Relaxed crystal structures

Ca2ScPt7P3 (I-4m2), relaxed in r2SCAN:
{"group": "I-4m2", "cell": {"a": 4.041, "c": 27.132}, "sites": [["Ca", "4e", 0, 0, 0.1673], ["Sc", "2a", 0, 0, 0], ["Pt", "2b", 0, 0, 0.5], ["Pt", "4e", 0, 0, 0.2926], ["Pt", "4f", 0, 0.5, 0.0733], ["Pt", "4f", 0, 0.5, 0.5747], ["P", "2c", 0, 0.5, 0.25], ["P", "4e", 0, 0, 0.3768]]}

ScSnP2 (R-3m), relaxed in r2SCAN:
{"group": "R-3m", "cell": {"a": 3.806, "c": 19.493}, "sites": [["Sc", "3a", 0, 0, 0], ["Sn", "3b", 0, 0, 0.5], ["P", "6c", 0, 0, 0.2538]]}

Sc4NbP5 (I4/mmm), relaxed in r2SCAN:
{"group": "I4/mmm", "cell": {"a": 3.709, "c": 26.305}, "sites": [["Nb", "2a", 0, 0, 0], ["P", "2b", 0, 0, 0.5], ["P", "4e", 0, 0, 0.0976], ["Sc", "4e", 0, 0, 0.1991], ["P", "4e", 0, 0, 0.3005], ["Sc", "4e", 0, 0, 0.4015]]}

ScMo2B4P (P-6m2), relaxed in r2SCAN:
{"group": "P-6m2", "cell": {"a": 3.108, "c": 10.012}, "sites": [["Sc", "1a", 0, 0, 0], ["Mo", "2g", 0, 0, 0.334], ["B", "2h", "1/3", "2/3", 0.1745], ["B", "2i", "2/3", "1/3", 0.1733], ["P", "1d", "1/3", "2/3", 0.5]]}

ScNb4B6P2 (P-6m2), relaxed in r2SCAN:
{"group": "P-6m2", "cell": {"a": 3.172, "c": 16.902}, "sites": [["Sc", "1a", 0, 0, 0], ["Nb", "2g", 0, 0, 0.2004], ["Nb", "2g", 0, 0, 0.4061], ["B", "2h", "1/3", "2/3", 0.1032], ["B", "2i", "2/3", "1/3", 0.1035], ["B", "1d", "1/3", "2/3", 0.5], ["B", "1f", "2/3", "1/3", 0.5], ["P", "2h", "1/3", "2/3", 0.3024]]}

ScMo2B4P (P-6m2), relaxed in r2SCAN:
{"group": "P-6m2", "cell": {"a": 3.111, "c": 19.966}, "sites": [["Mo", "1a", 0, 0, 0], ["P", "2h", "1/3", "2/3", 0.0818], ["Mo", "2g", 0, 0, 0.1643], ["B", "2h", "1/3", "2/3", 0.2443], ["B", "2i", "2/3", "1/3", 0.2452], ["Sc", "2g", 0, 0, 0.3319], ["B", "2h", "1/3", "2/3", 0.4189], ["B", "2i", "2/3", "1/3", 0.419], ["Mo", "1b", 0, 0, 0.5]]}

Sc4ZrP5 (P63/mmc), relaxed in PBEsol:
{"group": "P6_3/mmc", "cell": {"a": 3.698, "c": 30.43}, "sites": [["P", "2a", 0, 0, 0], ["Sc", "4f", "1/3", "2/3", 0.0501], ["P", "4f", "1/3", "2/3", 0.5998], ["Sc", "4e", 0, 0, 0.1497], ["P", "4f", "1/3", "2/3", 0.1989], ["Zr", "2d", "1/3", "2/3", 0.75]]}

Sc4ZrP5 (P63/mmc), relaxed in r2SCAN:
{"group": "P6_3/mmc", "cell": {"a": 3.739, "c": 30.891}, "sites": [["P", "2a", 0, 0, 0], ["Sc", "4f", "1/3", "2/3", 0.0499], ["P", "4f", "1/3", "2/3", 0.5998], ["Sc", "4e", 0, 0, 0.1494], ["P", "4f", "1/3", "2/3", 0.199], ["Zr", "2d", "1/3", "2/3", 0.75]]}

Sc4NbP5 (P63/mmc), relaxed in r2SCAN:
{"group": "P6_3/mmc", "cell": {"a": 3.687, "c": 30.672}, "sites": [["P", "2a", 0, 0, 0], ["Sc", "4f", "1/3", "2/3", 0.0507], ["P", "4f", "1/3", "2/3", 0.6017], ["Sc", "4e", 0, 0, 0.1521], ["P", "4f", "1/3", "2/3", 0.2031], ["Nb", "2d", "1/3", "2/3", 0.75]]}

Sc4HfP5 (P63/mmc), relaxed in r2SCAN:
{"group": "P6_3/mmc", "cell": {"a": 3.728, "c": 30.852}, "sites": [["P", "2a", 0, 0, 0], ["Sc", "4f", "1/3", "2/3", 0.0501], ["P", "4f", "1/3", "2/3", 0.6002], ["Sc", "4e", 0, 0, 0.1498], ["P", "4f", "1/3", "2/3", 0.1999], ["Hf", "2d", "1/3", "2/3", 0.75]]}

Sc4TiP5 (P63/mmc), relaxed in r2SCAN:
{"group": "P6_3/mmc", "cell": {"a": 3.703, "c": 30.365}, "sites": [["P", "2a", 0, 0, 0], ["Sc", "4f", "1/3", "2/3", 0.0511], ["P", "4f", "1/3", "2/3", 0.6022], ["Sc", "4e", 0, 0, 0.1528], ["P", "4f", "1/3", "2/3", 0.204], ["Ti", "2d", "1/3", "2/3", 0.75]]}

Sc3MgNbP5 (P63mc), relaxed in r2SCAN:
{"group": "P6_3mc", "cell": {"a": 3.681, "c": 31.07}, "sites": [["P", "2a", 0, 0, 0], ["Sc", "2b", "1/3", "2/3", 0.0499], ["P", "2b", "1/3", "2/3", 0.6005], ["Sc", "2a", 0, 0, 0.1503], ["P", "2b", "1/3", "2/3", 0.2008], ["Nb", "2b", "1/3", "2/3", 0.7472], ["P", "2b", "1/3", "2/3", 0.294], ["Mg", "2a", 0, 0, 0.352], ["P", "2b", "1/3", "2/3", 0.8995], ["Sc", "2b", "1/3", "2/3", 0.4484]]}

Sc4ZrP5 (Immm), relaxed in r2SCAN:
{"group": "Immm", "cell": {"a": 3.751, "b": 5.304, "c": 18.771}, "sites": [["Sc", "4i", 0, 0, 0.2004], ["Sc", "4i", 0, 0, 0.3991], ["Zr", "2a", 0, 0, 0], ["P", "2d", 0.5, 0, 0.5], ["P", "4j", 0.5, 0, 0.1], ["P", "4j", 0.5, 0, 0.3001]]}

Sc4ZrP5 (P63/mmc), relaxed in r2SCAN:
{"group": "P6_3/mmc", "cell": {"a": 3.752, "c": 61.651}, "sites": [["P", "2a", 0, 0, 0], ["Sc", "4f", "1/3", "2/3", 0.025], ["P", "4f", "1/3", "2/3", 0.5499], ["Sc", "4e", 0, 0, 0.0748], ["P", "4f", "1/3", "2/3", 0.0998], ["Sc", "4f", "1/3", "2/3", 0.6246], ["P", "4e", 0, 0, 0.1496], ["Sc", "4f", "1/3", "2/3", 0.1741], ["P", "4f", "1/3", "2/3", 0.6992], ["Zr", "4e", 0, 0, 0.2237], ["P", "2c", "1/3", "2/3", 0.25]]}
